Relaxed point defects in VTa2N5 (Cmcm)

Each is one defect in a periodic cell, named by the atoms that it adds and removes. Nearby atoms may have rearranged, and its site needn't be the most stable one. Unless it was free, the lattice is the bulk crystal's, which may come from another functional.

One N vacancy (N49Ta20V10, net moment 3 μB), relaxed in r2SCAN:
79
Lattice="0 -9.9845 0 0 0 10.0324 -9.7352 4.9922 0" pbc="T T T"
Ta -9.688 3.351 0.488
Ta -1.946 -6.394 0.617
Ta -5.798 -6.269 0.55
Ta -3.856 -1.329 0.559
N -0.015 -7.19 0.74
Ta -7.765 -1.446 0.707
N -3.873 -6.902 0.76
N -5.797 -1.904 0.789
N -1.911 -1.878 0.864
N -7.726 3.128 0.888
N -5.715 -4.483 1.205
N -1.9 -4.532 1.183
N -7.697 0.464 1.18
N -3.834 0.487 1.181
V -3.813 -8.003 2.539
N -1.908 -7.346 2.53
V -5.561 -2.963 2.483
V -1.682 -2.96 2.509
N -0.008 -2.634 2.484
N -3.919 -2.512 2.486
N -7.871 -2.302 2.526
V -7.449 2.039 2.522
N -5.764 2.377 2.497
V -0.051 -7.838 2.707
N -0.002 -9.457 3.33
N -5.719 -4.44 3.77
N -1.907 -4.447 3.78
N -7.674 0.547 3.783
N -3.831 0.538 3.772
N -1.897 -1.822 4.093
N -7.755 3.185 4.059
N -3.912 -6.845 4.222
N -5.754 -1.851 4.184
N -0.004 -6.865 4.298
Ta -7.682 -1.337 4.291
Ta -9.701 3.738 4.325
Ta -2.003 -6.265 4.389
Ta -5.832 -6.219 4.431
Ta -3.837 -1.293 4.435
Ta -5.79 -3.564 5.641
Ta -1.868 -3.606 5.583
Ta -7.795 1.354 5.57
Ta -3.907 1.413 5.595
Ta -9.679 -3.423 5.732
N -7.718 -3.011 5.659
N -9.693 2.024 5.695
N -1.969 -8.006 5.841
N -3.814 -2.996 5.836
N -5.861 1.964 5.853
N -9.705 4.657 6.05
N -5.916 -5.411 6.214
N -1.974 -5.391 6.229
N -7.736 -0.433 6.235
N -3.831 -0.415 6.215
N -9.574 -2.493 7.437
N -3.897 -7.311 7.478
V -2.239 -6.94 7.472
N -5.906 -2.525 7.494
N -1.891 -2.313 7.518
V -7.603 -1.877 7.467
V -3.592 -1.95 7.513
N -7.799 2.671 7.515
V -6.105 3.026 7.498
V -9.702 3.242 7.49
N -5.892 -5.456 8.799
N -1.925 -5.482 8.767
N -7.779 -0.509 8.752
N -3.842 -0.472 8.781
N -1.978 -8.046 9.097
Ta -9.688 -3.416 9.138
N -3.836 -3.064 9.147
N -5.832 1.903 9.132
N -9.709 4.657 9.1
N -7.723 -3.048 9.278
N -9.691 1.893 9.284
Ta -1.949 -3.734 9.433
Ta -5.815 -3.606 9.372
Ta -7.706 1.238 9.442
Ta -3.884 1.354 9.427
